Relaxed crystal structures

BiInTe (C2/m), relaxed in r2SCAN+rVV10:
{"group": "C2/m", "cell": {"a": 15.996, "b": 4.362, "c": 8.052, "beta": 130.91}, "sites": [["Bi", "4i", 0.1618, 0, 0.3718], ["In", "4i", 0.174, 0, 0.7437], ["Te", "4i", 0.4041, 0, 0.1567]]}
